Relaxed structures: P63/mmc MoS2(0001) on I-4 InPS4(100)

6 cells of MoS2(0001) on 1 of InPS4(100), with [1-100] along [010]; the film is strained by +2.5% and −4.9% in the plane and +1.5% along its normal. The learned potential PET-MAD placed the film on the substrate, for up to three pairs of terminations. DFT then relaxed up to 6 Å on each side of the interface, with the rest of the substrate held and the rest of the film rigid, and the same atoms of each slab alone.

The interface (7 In, 24 Mo, 7 P and 76 S atoms), relaxed in r2SCAN+rVV10:
114
Lattice="5.6373 0 0 0 9.0581 0 0 0 57.6" pbc="T T F"
S 3.793 7.943 6.639
S 1.341 5.667 6.793
P 2.586 6.724 7.796
In 5.181 8.206 8.641
S 4.073 5.721 8.952
S 1.815 7.907 9.351
S 1.068 3.353 9.454
S 4.233 1.204 9.713
P 5.627 2.244 10.794
In 2.818 4.534 10.797
S 1.331 1.145 11.869
S 4.546 3.345 12.15
S 3.909 7.874 12.271
S 1.47 5.713 12.529
In 0 0 13.62
P 2.819 6.794 13.62
S 4.167 5.713 14.71
S 1.728 7.874 14.968
S 1.091 3.345 15.09
S 4.289 1.184 15.348
P 0 2.265 16.438
In 2.819 4.529 16.438
S 1.349 1.184 17.529
S 4.546 3.345 17.787
S 3.909 7.874 17.908
S 1.47 5.713 18.166
In 0 0 19.257
P 2.819 6.794 19.257
S 4.167 5.713 20.348
S 1.732 7.89 20.605
S 1.071 3.415 20.768
S 4.298 1.185 20.985
P 0.005 2.261 22.094
In 2.834 4.555 22.119
S 1.411 1.199 23.138
S 4.55 3.327 23.466
S 3.83 7.935 23.49
S 1.56 5.737 23.945
In 0.435 8.239 24.271
P 3.068 6.757 25.061
S 4.352 5.73 26.058
S 1.861 7.977 26.232
S 3.102 1.044 29.166
S 0.282 2.553 29.165
S 3.101 4.061 29.167
S 0.292 5.572 29.17
S 3.109 7.08 29.18
S 0.277 8.594 29.172
Mo 4.959 1.045 30.737
Mo 2.142 2.553 30.735
Mo 4.962 4.063 30.733
Mo 2.146 5.571 30.738
Mo 4.965 7.081 30.738
Mo 2.143 8.592 30.736
S 3.101 1.044 32.301
S 0.283 2.555 32.3
S 3.105 4.061 32.302
S 0.286 5.57 32.303
S 3.105 7.083 32.304
S 0.284 8.593 32.302
S 1.355 1.045 35.479
S 4.173 2.555 35.479
S 1.355 4.065 35.479
S 4.173 5.574 35.479
S 1.355 7.084 35.479
S 4.173 8.594 35.479
Mo 5.13 1.046 37.045
Mo 2.312 2.555 37.045
Mo 5.13 4.065 37.045
Mo 2.312 5.575 37.045
Mo 5.13 7.085 37.045
Mo 2.312 8.594 37.045
S 1.354 1.046 38.613
S 4.173 2.555 38.613
S 1.354 4.065 38.613
S 4.173 5.575 38.613
S 1.354 7.085 38.613
S 4.173 8.594 38.613
S 5.127 1.049 41.765
S 2.309 2.559 41.765
S 5.127 4.069 41.765
S 2.309 5.579 41.765
S 5.127 7.088 41.765
S 2.309 8.598 41.765
Mo 1.352 1.049 43.331
Mo 4.17 2.558 43.331
Mo 1.352 4.068 43.331
Mo 4.17 5.578 43.331
Mo 1.352 7.087 43.331
Mo 4.17 8.597 43.331
S 5.128 1.048 44.897
S 2.309 2.558 44.897
S 5.128 4.068 44.897
S 2.309 5.577 44.897
S 5.128 7.087 44.897
S 2.309 8.597 44.897
S 1.348 1.044 47.961
S 4.166 2.553 47.961
S 1.348 4.063 47.961
S 4.166 5.572 47.961
S 1.348 7.082 47.961
S 4.166 8.592 47.961
Mo 5.126 1.043 49.528
Mo 2.307 2.552 49.528
Mo 5.126 4.062 49.528
Mo 2.307 5.572 49.528
Mo 5.126 7.081 49.528
Mo 2.307 8.591 49.528
S 1.351 1.043 51.095
S 4.17 2.553 51.095
S 1.351 4.062 51.095
S 4.17 5.572 51.095
S 1.351 7.082 51.095
S 4.17 8.592 51.095

The strained slab of P63/mmc MoS2(0001) alone (24 Mo and 48 S atoms), relaxed in r2SCAN+rVV10:
72
Lattice="5.6373 0 0 0 9.0581 0 0 0 35.84" pbc="T T F"
S 3.099 1.039 7.024
S 0.281 2.55 7.024
S 3.099 4.059 7.023
S 0.279 5.568 7.023
S 3.098 7.078 7.023
S 0.28 8.589 7.024
Mo 4.96 1.038 8.591
Mo 2.141 2.548 8.59
Mo 4.959 4.058 8.591
Mo 2.14 5.568 8.589
Mo 4.959 7.077 8.59
Mo 2.141 8.587 8.59
S 3.101 1.04 10.155
S 0.283 2.551 10.155
S 3.099 4.061 10.155
S 0.282 5.571 10.155
S 3.101 7.08 10.155
S 0.282 8.589 10.154
S 1.292 1.043 13.201
S 4.111 2.552 13.201
S 1.292 4.062 13.201
S 4.111 5.572 13.201
S 1.292 7.081 13.201
S 4.111 8.591 13.201
Mo 5.068 1.043 14.768
Mo 2.249 2.553 14.768
Mo 5.068 4.062 14.768
Mo 2.249 5.572 14.768
Mo 5.068 7.082 14.768
Mo 2.249 8.591 14.768
S 1.292 1.043 16.335
S 4.11 2.553 16.335
S 1.292 4.062 16.335
S 4.11 5.572 16.335
S 1.292 7.082 16.335
S 4.11 8.591 16.335
S 5.065 1.047 19.487
S 2.246 2.556 19.487
S 5.065 4.066 19.487
S 2.246 5.576 19.487
S 5.065 7.085 19.487
S 2.246 8.595 19.487
Mo 1.289 1.046 21.053
Mo 4.108 2.555 21.053
Mo 1.289 4.065 21.053
Mo 4.108 5.575 21.053
Mo 1.289 7.085 21.053
Mo 4.108 8.594 21.053
S 5.066 1.046 22.62
S 2.247 2.555 22.62
S 5.066 4.065 22.62
S 2.247 5.575 22.62
S 5.066 7.084 22.62
S 2.247 8.594 22.62
S 1.285 1.041 25.684
S 4.104 2.55 25.684
S 1.285 4.06 25.684
S 4.104 5.57 25.684
S 1.285 7.079 25.684
S 4.104 8.589 25.684
Mo 5.063 1.04 27.25
Mo 2.245 2.55 27.25
Mo 5.063 4.059 27.25
Mo 2.245 5.569 27.25
Mo 5.063 7.079 27.25
Mo 2.245 8.588 27.25
S 1.288 1.04 28.817
S 4.107 2.55 28.817
S 1.288 4.06 28.817
S 4.107 5.569 28.817
S 1.288 7.079 28.817
S 4.107 8.589 28.817
